Relaxed crystal structures

Ag3HS2 (R-3m), relaxed in r2SCAN:
{"group": "R-3m", "cell": {"a": 7.655, "c": 7.308}, "sites": [["Ag", "9d", 0.5, 0, 0.5], ["H", "3b", 0, 0, 0.5], ["S", "6c", 0, 0, 0.2793]]}

Sr2AgAs2H (P3m1), relaxed in r2SCAN:
{"group": "P3m1", "cell": {"a": 4.569, "c": 7.91}, "sites": [["Sr", "1a", 0, 0, 0.266], ["Sr", "1a", 0, 0, 0.7338], ["Ag", "1b", "1/3", "2/3", 0.0003], ["As", "1c", "2/3", "1/3", 0.0057], ["As", "1b", "1/3", "2/3", 0.4934], ["H", "1b", "1/3", "2/3", 0.69]]}

NaSr2As2H (P3m1), relaxed in r2SCAN:
{"group": "P3m1", "cell": {"a": 4.745, "c": 7.82}, "sites": [["Sr", "1a", 0, 0, 0.255], ["Sr", "1a", 0, 0, 0.7233], ["Na", "1b", "1/3", "2/3", -0.0083], ["As", "1c", "2/3", "1/3", -0.0052], ["As", "1b", "1/3", "2/3", 0.4809], ["H", "1b", "1/3", "2/3", 0.6787]]}

RbAg2HS2 (I4mm), relaxed in r2SCAN:
{"group": "I4mm", "cell": {"a": 4.432, "c": 13.032}, "sites": [["Rb", "2a", 0, 0, 0], ["Ag", "4b", 0, 0.5, 0.2399], ["S", "2a", 0, 0, 0.3671], ["S", "2a", 0, 0, 0.6425], ["H", "2a", 0, 0, 0.4737]]}

RbMg2As2H (I4mm), relaxed in r2SCAN:
{"group": "I4mm", "cell": {"a": 4.542, "c": 14.046}, "sites": [["Rb", "2a", 0, 0, 0], ["Mg", "4b", 0, 0.5, 0.2454], ["As", "2a", 0, 0, 0.3464], ["As", "2a", 0, 0, 0.6467], ["H", "2a", 0, 0, 0.4557]]}

RbZn2As2H (I4mm), relaxed in r2SCAN:
{"group": "I4mm", "cell": {"a": 4.267, "c": 14.056}, "sites": [["Rb", "2a", 0, 0, 0], ["Zn", "4b", 0, 0.5, 0.2424], ["As", "2a", 0, 0, 0.341], ["As", "2a", 0, 0, 0.6441], ["H", "2a", 0, 0, 0.4506]]}

CsCd2As2H (I4mm), relaxed in r2SCAN:
{"group": "I4mm", "cell": {"a": 4.651, "c": 14.544}, "sites": [["Cs", "2a", 0, 0, 0], ["Cd", "4b", 0, 0.5, 0.2453], ["As", "2a", 0, 0, 0.3486], ["As", "2a", 0, 0, 0.6438], ["H", "2a", 0, 0, 0.4545]]}

RbCd2As2H (I4mm), relaxed in r2SCAN:
{"group": "I4mm", "cell": {"a": 4.6, "c": 14.249}, "sites": [["Rb", "2a", 0, 0, 0], ["Cd", "4b", 0, 0.5, 0.2448], ["As", "2a", 0, 0, 0.352], ["As", "2a", 0, 0, 0.6389], ["H", "2a", 0, 0, 0.4606]]}

NaMg2As2H (P3m1), relaxed in PBE:
{"group": "P3m1", "cell": {"a": 4.477, "c": 7.343}, "sites": [["Na", "1a", 0, 0, 0], ["As", "1b", "1/3", "2/3", 0.263], ["Mg", "1c", "2/3", "1/3", 0.3189], ["Mg", "1b", "1/3", "2/3", 0.6291], ["As", "1c", "2/3", "1/3", 0.7326], ["H", "1c", "2/3", "1/3", 0.944]]}

RbZn2As2H (P3m1), relaxed in r2SCAN:
{"group": "P3m1", "cell": {"a": 4.25, "c": 8.431}, "sites": [["Rb", "1a", 0, 0, 0], ["As", "1b", "1/3", "2/3", 0.3115], ["Zn", "1c", "2/3", "1/3", 0.3217], ["Zn", "1b", "1/3", "2/3", 0.6165], ["As", "1c", "2/3", "1/3", 0.6908], ["H", "1c", "2/3", "1/3", 0.8734]]}

NaAg2HS2 (P3m1), relaxed in r2SCAN:
{"group": "P3m1", "cell": {"a": 4.314, "c": 6.839}, "sites": [["Na", "1a", 0, 0, 0], ["S", "1b", "1/3", "2/3", 0.2372], ["Ag", "1c", "2/3", "1/3", 0.3007], ["Ag", "1b", "1/3", "2/3", 0.609], ["S", "1c", "2/3", "1/3", 0.7537], ["H", "1c", "2/3", "1/3", 0.954]]}

RbMg2As2H (P3m1), relaxed in r2SCAN:
{"group": "P3m1", "cell": {"a": 4.508, "c": 8.435}, "sites": [["Rb", "1a", 0, 0, 0], ["As", "1b", "1/3", "2/3", 0.2925], ["Mg", "1c", "2/3", "1/3", 0.34], ["Mg", "1b", "1/3", "2/3", 0.6073], ["As", "1c", "2/3", "1/3", 0.6964], ["H", "1c", "2/3", "1/3", 0.8771]]}

LiAg2HS2 (R3m), relaxed in PBE:
{"group": "R3m", "cell": {"a": 4.34, "c": 20.049}, "sites": [["S", "3a", 0, 0, 0], ["Ag", "3a", 0, 0, 0.1235], ["Ag", "3a", 0, 0, 0.3344], ["S", "3a", 0, 0, 0.5111], ["H", "3a", 0, 0, 0.5797], ["Li", "3a", 0, 0, 0.883]]}

NaMg2As2H (P4mm), relaxed in PBE:
{"group": "P4mm", "cell": {"a": 4.636, "c": 6.694}, "sites": [["As", "1a", 0, 0, 0], ["Mg", "2c", 0.5, 0, 0.1823], ["As", "1b", 0.5, 0.5, 0.4078], ["H", "1b", 0.5, 0.5, 0.636], ["Na", "1a", 0, 0, 0.5755]]}

NaZn2As2H (P3m1), relaxed in r2SCAN:
{"group": "P3m1", "cell": {"a": 4.195, "c": 7.293}, "sites": [["Na", "1a", 0, 0, 0], ["As", "1b", "1/3", "2/3", 0.2921], ["Zn", "1c", "2/3", "1/3", 0.2923], ["Zn", "1b", "1/3", "2/3", 0.6414], ["As", "1c", "2/3", "1/3", 0.7321], ["H", "1c", "2/3", "1/3", 0.9449]]}

RbMg2Sb2H (P3m1), relaxed in PBE:
{"group": "P3m1", "cell": {"a": 4.867, "c": 8.91}, "sites": [["Rb", "1a", 0, 0, 0], ["Sb", "1b", "1/3", "2/3", 0.2923], ["Mg", "1c", "2/3", "1/3", 0.3364], ["Mg", "1b", "1/3", "2/3", 0.6172], ["Sb", "1c", "2/3", "1/3", 0.7071], ["H", "1c", "2/3", "1/3", 0.9037]]}

CsAg2HS2 (P3m1), relaxed in r2SCAN:
{"group": "P3m1", "cell": {"a": 4.42, "c": 8.375}, "sites": [["Cs", "1a", 0, 0, 0], ["S", "1b", "1/3", "2/3", 0.2761], ["Ag", "1c", "2/3", "1/3", 0.3155], ["Ag", "1b", "1/3", "2/3", 0.5808], ["S", "1c", "2/3", "1/3", 0.6812], ["H", "1c", "2/3", "1/3", 0.8418]]}
